Relaxed structures: R-3m PtCoO2(11-20) on Cmc21 Si2N2O(010)

3 cells of PtCoO2(11-20) on 2 of Si2N2O(010), with [1-100] along [001]; the film is strained by −0.4% and −0.6% in the plane and +0.7% along its normal. The learned potential PET-MAD placed the film on the substrate, for up to three pairs of terminations. DFT then relaxed up to 6 Å on each side of the interface, with the rest of the substrate held and the rest of the film rigid, and the same atoms of each slab alone.

The interface (27 Co, 56 N, 82 O, 27 Pt and 56 Si atoms), relaxed in r2SCAN+rVV10:
248
Lattice="4.8488 0 0 0 17.7486 0 0 0 44.8" pbc="T T F"
N 3.146 2.575 7.123
O 0.42 4.437 7.108
N 3.148 6.303 7.119
N 3.146 11.449 7.123
O 0.42 13.311 7.108
N 3.148 15.178 7.119
Si 4.65 2.983 7.479
Si 4.651 5.891 7.479
Si 4.65 11.858 7.479
Si 4.651 14.765 7.479
O 2.526 0.001 8.016
O 2.526 8.875 8.016
Si 2.441 1.605 8.287
Si 2.442 7.27 8.285
Si 2.441 10.48 8.287
Si 2.442 16.144 8.285
N 0.771 2.058 8.503
N 0.772 6.817 8.501
N 0.771 10.932 8.503
N 0.772 15.691 8.501
N 3.169 1.896 9.87
N 3.17 6.978 9.87
N 3.169 10.77 9.87
N 3.17 15.852 9.87
Si 4.847 1.571 9.999
Si 4.848 7.303 9.996
Si 4.847 10.445 9.999
Si 4.848 16.177 9.996
O 0.305 0 10.24
O 0.305 8.874 10.24
O 2.665 4.436 10.741
O 2.665 13.311 10.741
Si 2.427 2.857 11.084
Si 2.427 6.016 11.084
Si 2.427 11.732 11.084
Si 2.427 14.89 11.084
N 0.75 2.496 11.241
N 0.751 6.38 11.241
N 0.75 11.37 11.241
N 0.751 15.254 11.241
N 3.174 2.507 12.601
N 3.174 6.367 12.601
N 3.174 11.381 12.601
N 3.174 15.242 12.601
Si 4.848 2.869 12.749
Si 4.848 6.005 12.749
Si 4.848 11.743 12.749
Si 4.848 14.879 12.749
O 0.255 4.437 13.089
O 0.255 13.311 13.089
O 2.679 0 13.493
O 2.679 8.874 13.493
Si 2.423 1.568 13.834
Si 2.423 7.306 13.834
Si 2.423 10.442 13.834
Si 2.423 16.181 13.834
N 0.749 1.93 13.981
N 0.749 6.944 13.981
N 0.749 10.805 13.981
N 0.749 15.818 13.981
N 3.174 1.93 15.346
N 3.174 6.944 15.346
N 3.174 10.805 15.346
N 3.174 15.818 15.346
Si 4.848 1.568 15.494
Si 4.848 7.306 15.494
Si 4.848 10.442 15.494
Si 4.848 16.181 15.494
O 0.255 0 15.834
O 0.255 8.874 15.834
O 2.679 4.437 16.238
O 2.679 13.311 16.238
Si 2.423 2.869 16.578
Si 2.423 6.005 16.578
Si 2.423 11.743 16.578
Si 2.423 14.879 16.578
N 0.749 2.507 16.726
N 0.749 6.367 16.726
N 0.749 11.381 16.726
N 0.749 15.242 16.726
N 3.174 2.507 18.091
N 3.174 6.367 18.091
N 3.174 11.381 18.091
N 3.174 15.242 18.091
Si 4.848 2.869 18.238
Si 4.848 6.005 18.238
Si 4.848 11.743 18.238
Si 4.848 14.879 18.238
O 0.255 4.437 18.579
O 0.255 13.311 18.579
O 2.679 0 18.983
O 2.679 8.874 18.983
Si 2.423 1.568 19.323
Si 2.423 7.306 19.323
Si 2.423 10.442 19.323
Si 2.423 16.181 19.323
N 0.749 1.93 19.47
N 0.749 6.944 19.47
N 0.749 10.805 19.47
N 0.749 15.818 19.47
N 3.216 1.919 20.828
N 3.23 6.923 20.818
N 3.166 10.844 20.834
N 3.076 15.839 20.878
Si 0.029 1.524 20.962
Si 0.046 7.33 21.003
Si 4.841 10.474 20.982
Si 4.767 16.157 20.968
O 0.247 8.911 21.327
O 0.24 17.709 21.314
O 2.733 4.41 21.814
O 2.657 13.37 21.787
Si 2.501 2.827 22.091
Si 2.525 6.006 22.082
Si 2.414 11.787 22.067
Si 2.242 14.906 22.111
N 0.847 2.42 22.161
N 0.73 11.479 22.169
N 0.549 15.194 22.226
N 0.874 6.46 22.252
N 3.323 2.391 23.599
Si 0.127 2.825 23.645
N 3.349 6.399 23.563
N 3.172 11.407 23.582
Si 4.837 11.785 23.697
N 2.856 15.312 23.684
O 0.32 4.391 23.811
Si 0.142 5.981 23.762
Si 4.571 14.951 23.765
O 2.371 8.866 23.943
O 0.074 13.38 24.123
Si 2.441 7.391 24.622
Si 2.394 10.332 24.665
N 0.982 1.99 24.821
N 0.753 10.739 24.796
N 0.301 16.059 24.896
Si 1.963 16.274 24.857
Si 2.6 1.641 24.967
O 2.86 17.737 24.964
N 1.049 6.538 25.104
O 3.297 10.102 26.167
Co 1.747 5.224 26.441
Co 3.991 16.865 26.385
O 0.189 4.125 26.474
Co 0.223 11.137 26.489
O 2.348 15.873 26.454
O 0.584 0.18 26.584
O 3.39 6.067 26.555
Pt 3.44 8.031 26.578
O 1.834 12.01 26.621
Pt 0.306 2.148 26.692
Pt 2.039 13.895 26.679
Pt 2.771 2.088 27.75
O 2.973 0.081 27.804
O 2.637 4.103 27.786
Co 4.258 5.061 27.838
O 1.015 10.023 27.844
O 1.036 6.039 27.916
Pt 1.063 8.035 27.913
Co 2.653 10.985 27.86
Pt 4.436 13.919 27.922
O 4.596 15.916 27.868
Co 1.363 16.898 27.865
O 4.28 11.942 27.97
O 0.468 0.085 29.278
Pt 0.35 2.086 29.326
O 0.272 4.073 29.278
Co 1.891 5.035 29.275
O 3.51 6.003 29.323
O 3.528 9.98 29.295
Co 0.286 10.954 29.314
O 1.929 11.905 29.335
O 2.081 15.899 29.323
Co 3.706 16.871 29.268
Pt 3.536 7.994 29.363
Pt 2.003 13.909 29.378
O 2.833 0.081 30.678
Pt 2.776 2.075 30.663
O 2.734 4.065 30.682
Co 4.356 5.028 30.7
O 1.132 5.991 30.718
Pt 1.132 7.986 30.724
O 1.133 9.976 30.71
Co 2.754 10.94 30.713
O 4.375 11.915 30.735
Pt 4.408 13.911 30.73
O 4.435 15.905 30.716
Co 1.213 16.867 30.703
O 0.354 0.068 32.126
Pt 0.348 2.071 32.127
O 0.345 4.074 32.127
Co 1.966 5.029 32.126
O 3.587 5.984 32.126
Pt 3.581 7.987 32.127
O 3.577 9.99 32.127
Co 0.35 10.945 32.126
O 1.971 11.9 32.126
Pt 1.964 13.903 32.127
O 1.961 15.906 32.127
Co 3.583 16.861 32.126
O 2.779 0.074 33.529
Pt 2.772 2.071 33.505
O 2.771 4.07 33.531
Co 4.391 5.029 33.537
O 1.163 5.99 33.529
Pt 1.156 7.987 33.505
O 1.154 9.986 33.531
Co 2.774 10.946 33.537
O 4.395 11.906 33.529
Pt 4.388 13.904 33.505
O 4.387 15.902 33.531
Co 1.158 16.862 33.537
O 0.352 0.074 34.933
Pt 0.348 2.072 34.877
O 0.347 4.07 34.935
Co 1.966 5.03 34.936
O 3.585 5.99 34.933
Pt 3.58 7.988 34.877
O 3.58 9.986 34.935
Co 0.349 10.946 34.936
O 1.968 11.907 34.933
Pt 1.964 13.904 34.877
O 1.963 15.902 34.935
Co 3.582 16.862 34.936
O 2.751 0.093 36.349
O 1.135 6.009 36.349
O 4.367 11.925 36.349
Pt 2.774 2.073 36.36
O 2.798 4.053 36.352
Co 4.39 5.031 36.403
Pt 1.158 7.989 36.36
O 1.182 9.969 36.352
Co 2.774 10.947 36.403
Pt 4.39 13.905 36.36
O 4.414 15.886 36.352
Co 1.158 16.863 36.403
Pt 0.353 2.073 37.553
Pt 3.586 7.989 37.553
Pt 1.97 13.905 37.553
O 0.287 0.119 37.721
O 0.417 4.027 37.72
Co 1.967 5.035 37.678
O 3.519 6.035 37.721
O 3.649 9.943 37.72
Co 0.351 10.951 37.678
O 1.903 11.951 37.721
O 2.033 15.859 37.72
Co 3.584 16.867 37.678

The strained slab of R-3m PtCoO2(11-20) alone (27 Co, 54 O and 27 Pt atoms), relaxed in r2SCAN+rVV10:
108
Lattice="4.8488 0 0 0 17.7486 0 0 0 25.6" pbc="T T F"
O 0.247 0.091 7.168
O 0.356 4.026 7.168
Co 1.918 5.017 7.226
O 3.48 6.008 7.167
O 3.589 9.942 7.168
Co 0.302 10.933 7.227
O 1.863 11.924 7.168
O 1.973 15.858 7.168
Co 3.534 16.849 7.227
Pt 0.301 2.058 7.344
Pt 3.534 7.975 7.344
Pt 1.918 13.891 7.344
Pt 2.726 2.058 8.528
Co 4.342 5.017 8.5
Pt 1.109 7.975 8.528
Co 2.726 10.933 8.5
Pt 4.342 13.891 8.528
Co 1.11 16.849 8.5
O 2.715 0.073 8.556
O 2.737 4.044 8.555
O 1.098 5.989 8.555
O 1.121 9.96 8.555
O 4.331 11.905 8.555
O 4.354 15.876 8.555
O 0.303 0.064 9.986
O 0.3 4.052 9.986
Co 1.918 5.016 9.978
O 3.536 5.981 9.986
O 3.532 9.968 9.986
Co 0.301 10.933 9.978
O 1.919 11.897 9.986
O 1.916 15.885 9.986
Co 3.534 16.849 9.978
Pt 0.301 2.058 10.05
Pt 3.534 7.975 10.05
Pt 1.918 13.891 10.05
O 2.731 0.066 11.386
Pt 2.726 2.058 11.384
O 2.721 4.051 11.386
Co 4.342 5.017 11.382
O 1.115 5.982 11.386
Pt 1.109 7.975 11.384
O 1.105 9.967 11.386
Co 2.726 10.933 11.382
O 4.347 11.898 11.386
Pt 4.342 13.891 11.384
O 4.337 15.883 11.386
Co 1.11 16.849 11.382
O 0.306 0.056 12.803
Pt 0.3 2.059 12.805
O 0.296 4.062 12.805
Co 1.918 5.017 12.804
O 3.539 5.972 12.803
Pt 3.532 7.975 12.805
O 3.529 9.978 12.805
Co 0.302 10.933 12.804
O 1.923 11.888 12.803
Pt 1.916 13.891 12.805
O 1.913 15.894 12.805
Co 3.534 16.849 12.804
O 2.731 0.062 14.207
Pt 2.724 2.059 14.182
O 2.722 4.057 14.209
Co 4.342 5.017 14.214
O 1.114 5.978 14.207
Pt 1.107 7.975 14.182
O 1.106 9.974 14.209
Co 2.726 10.933 14.214
O 4.347 11.894 14.207
Pt 4.34 13.891 14.182
O 4.339 15.89 14.209
Co 1.11 16.849 14.214
O 0.304 0.062 15.611
Pt 0.299 2.059 15.554
O 0.299 4.058 15.613
Co 1.917 5.018 15.613
O 3.537 5.978 15.611
Pt 3.532 7.976 15.554
O 3.531 9.974 15.613
Co 0.301 10.934 15.613
O 1.92 11.894 15.611
Pt 1.916 13.892 15.554
O 1.915 15.89 15.613
Co 3.534 16.85 15.613
O 2.703 0.08 17.027
Pt 2.726 2.061 17.038
O 2.75 4.041 17.03
O 1.087 5.997 17.027
Pt 1.11 7.977 17.038
O 1.134 9.957 17.03
O 4.319 11.913 17.027
Pt 4.342 13.893 17.038
O 4.366 15.873 17.03
Co 4.342 5.019 17.081
Co 2.726 10.935 17.081
Co 1.109 16.851 17.081
Pt 0.305 2.061 18.23
Pt 3.538 7.977 18.23
Pt 1.921 13.893 18.23
O 0.239 0.106 18.398
O 0.369 4.015 18.397
Co 1.919 5.022 18.356
O 3.471 6.023 18.398
O 3.601 9.931 18.397
Co 0.303 10.939 18.356
O 1.855 11.939 18.398
O 1.985 15.847 18.397
Co 3.535 16.855 18.356

The interface (27 Co, 56 N, 82 O, 27 Pt and 56 Si atoms), relaxed in r2SCAN+rVV10:
248
Lattice="4.8488 0 0 0 17.7486 0 0 0 44.8" pbc="T T F"
O 2.941 0.002 6.782
O 2.941 8.876 6.782
N 0.738 1.727 7.325
N 0.739 7.149 7.326
N 0.738 10.601 7.325
N 0.739 16.024 7.326
Si 2.283 1.341 7.455
Si 2.285 7.535 7.452
Si 2.283 10.215 7.455
Si 2.285 16.409 7.452
N 3.2 1.956 8.699
N 3.2 6.92 8.697
N 3.2 10.83 8.699
N 3.2 15.794 8.697
Si 0.031 1.547 8.833
Si 0.031 7.331 8.833
Si 0.031 10.421 8.833
Si 0.031 16.205 8.833
O 0.117 0.002 9.393
O 0.117 8.876 9.393
O 2.716 4.438 9.586
O 2.716 13.313 9.586
Si 2.417 2.892 9.939
Si 2.416 5.984 9.939
Si 2.417 11.767 9.939
Si 2.416 14.858 9.939
N 0.75 2.534 10.066
N 0.75 6.344 10.067
N 0.75 11.408 10.066
N 0.75 15.218 10.067
N 3.174 2.513 11.437
N 3.175 6.363 11.436
N 3.174 11.387 11.437
N 3.175 15.237 11.436
Si 0 2.872 11.581
Si 0 6.002 11.582
Si 0 11.747 11.581
Si 0 14.876 11.582
O 0.246 4.437 11.938
O 0.246 13.312 11.938
O 2.679 0 12.322
O 2.679 8.874 12.322
Si 2.423 1.568 12.662
Si 2.423 7.306 12.662
Si 2.423 10.442 12.662
Si 2.423 16.181 12.662
N 0.749 1.93 12.81
N 0.749 6.944 12.81
N 0.749 10.805 12.81
N 0.749 15.818 12.81
N 3.174 1.93 14.175
N 3.174 6.944 14.175
N 3.174 10.805 14.175
N 3.174 15.818 14.175
Si 4.848 1.568 14.322
Si 4.848 7.306 14.322
Si 4.848 10.442 14.322
Si 4.848 16.181 14.322
O 0.255 0 14.663
O 0.255 8.874 14.663
O 2.679 4.437 15.067
O 2.679 13.311 15.067
Si 2.423 2.869 15.407
Si 2.423 6.005 15.407
Si 2.423 11.743 15.407
Si 2.423 14.879 15.407
N 0.749 2.507 15.555
N 0.749 6.367 15.555
N 0.749 11.381 15.555
N 0.749 15.242 15.555
N 3.174 2.507 16.92
N 3.174 6.367 16.92
N 3.174 11.381 16.92
N 3.174 15.242 16.92
Si 4.848 2.869 17.067
Si 4.848 6.005 17.067
Si 4.848 11.743 17.067
Si 4.848 14.879 17.067
O 0.255 4.437 17.408
O 0.255 13.311 17.408
O 2.679 0 17.811
O 2.679 8.874 17.811
Si 2.423 1.568 18.152
Si 2.423 7.306 18.152
Si 2.423 10.442 18.152
Si 2.423 16.181 18.152
N 0.749 1.93 18.299
N 0.749 6.944 18.299
N 0.749 10.805 18.299
N 0.749 15.818 18.299
N 3.174 1.93 19.664
N 3.174 6.944 19.664
N 3.174 10.805 19.664
N 3.174 15.818 19.664
Si 4.848 1.568 19.812
Si 4.848 7.306 19.812
Si 4.848 10.442 19.812
Si 4.848 16.181 19.812
O 0.254 0.003 20.151
O 0.253 8.875 20.151
O 2.652 13.309 20.48
O 2.706 4.463 20.645
Si 2.46 2.878 20.912
Si 2.43 6.045 20.949
Si 2.433 11.752 20.871
Si 2.381 14.863 20.868
N 0.769 11.384 21.002
N 0.709 15.236 21.036
N 0.783 2.511 21.068
N 0.748 6.399 21.088
N 3.254 2.459 22.402
N 3.21 11.381 22.362
N 3.08 15.15 22.404
N 3.171 6.45 22.467
Si 0.015 11.767 22.472
Si 4.751 14.842 22.516
Si 0.053 2.91 22.591
Si 4.845 6.072 22.623
O 0.26 13.307 22.816
O 0.245 4.485 22.947
O 2.375 17.636 22.969
Si 2.491 1.413 23.531
O 2.628 8.949 23.454
Si 2.272 16.115 23.599
Si 2.498 10.557 23.697
N 0.833 10.939 23.726
Si 2.44 7.354 23.761
N 0.601 15.697 23.802
N 0.904 2.027 23.852
N 0.737 7.02 23.883
N 3.365 1.329 24.95
Si 0.146 1.244 25.141
Si 0 10.767 25.133
N 3.213 11.163 25.121
N 2.999 15.826 25.115
N 3.223 6.949 25.242
Si 4.643 16.109 25.255
Si 4.813 7.515 25.375
O 0.805 17.513 25.491
O 4.665 9.165 25.551
O 0.377 11.299 26.706
O 0.381 15.348 26.666
Co 2.04 16.407 26.725
O 3.51 3.497 26.82
O 1.805 5.299 26.794
Co 3.54 10.185 26.834
Pt 0.36 13.317 26.815
Co 0.248 4.394 26.87
Pt 1.861 7.262 26.853
O 1.984 9.258 26.859
Pt 3.536 1.553 27.028
O 3.586 17.325 26.97
Pt 2.767 13.294 28.123
O 2.765 15.302 28.115
O 1.095 3.454 28.233
Co 2.692 4.426 28.175
O 4.32 5.367 28.228
Co 1.164 10.28 28.172
O 2.767 11.28 28.156
Co 4.391 16.271 28.21
O 1.155 17.224 28.235
Pt 1.123 1.476 28.275
Pt 4.393 7.34 28.258
O 4.384 9.328 28.274
O 3.525 3.452 29.634
Co 0.294 4.414 29.64
O 1.913 5.381 29.65
O 1.942 9.367 29.624
Co 3.565 10.334 29.623
O 0.34 11.29 29.607
Pt 0.338 13.28 29.647
O 0.343 15.267 29.624
Co 1.96 16.233 29.604
O 3.579 17.199 29.631
Pt 3.545 1.461 29.662
Pt 1.938 7.369 29.667
Pt 1.122 1.446 31.043
O 1.113 3.443 31.043
Co 2.733 4.41 31.04
O 4.349 5.378 31.049
Pt 4.345 7.373 31.041
O 4.355 9.367 31.039
Co 1.132 10.33 31.029
O 2.751 11.296 31.032
Pt 2.753 13.284 31.03
O 2.753 15.273 31.032
Co 4.374 16.235 31.035
O 1.148 17.198 31.03
Pt 3.553 1.452 32.455
O 3.55 3.455 32.455
Co 0.322 4.41 32.454
O 1.943 5.365 32.453
Pt 1.937 7.368 32.455
O 1.933 9.371 32.455
Co 3.555 10.326 32.454
O 0.327 11.281 32.453
Pt 0.32 13.284 32.455
O 0.317 15.287 32.455
Co 1.938 16.242 32.454
O 3.559 17.197 32.453
Pt 1.128 1.452 33.832
Pt 4.361 7.368 33.832
Pt 2.744 13.284 33.832
O 1.127 3.45 33.859
Co 2.747 4.41 33.864
O 4.367 5.371 33.857
O 4.359 9.367 33.859
Co 1.13 10.326 33.864
O 2.751 11.287 33.857
O 2.743 15.283 33.859
Co 4.363 16.242 33.864
O 1.135 17.203 33.857
Pt 3.553 1.452 35.204
Pt 1.936 7.369 35.204
Pt 0.32 13.285 35.204
O 3.552 3.451 35.263
Co 0.322 4.41 35.263
O 1.941 5.371 35.261
O 1.935 9.367 35.263
Co 3.554 10.327 35.263
O 0.324 11.287 35.261
O 0.319 15.283 35.263
Co 1.938 16.243 35.263
O 3.557 17.203 35.261
Pt 1.13 1.454 36.688
O 1.154 3.434 36.68
Co 2.746 4.412 36.731
O 4.34 5.389 36.677
Pt 4.362 7.37 36.688
O 4.387 9.35 36.68
Co 1.13 10.328 36.731
O 2.723 11.306 36.677
Pt 2.746 13.286 36.688
O 2.77 15.266 36.68
Co 4.362 16.244 36.731
O 1.107 17.222 36.677
Pt 3.558 1.454 37.88
Pt 1.942 7.37 37.88
Pt 0.326 13.286 37.88
O 3.622 3.408 38.047
Co 0.323 4.415 38.006
O 1.875 5.415 38.048
O 2.005 9.324 38.047
Co 3.556 10.332 38.006
O 0.259 11.332 38.048
O 0.389 15.24 38.047
Co 1.94 16.248 38.006
O 3.492 17.248 38.048
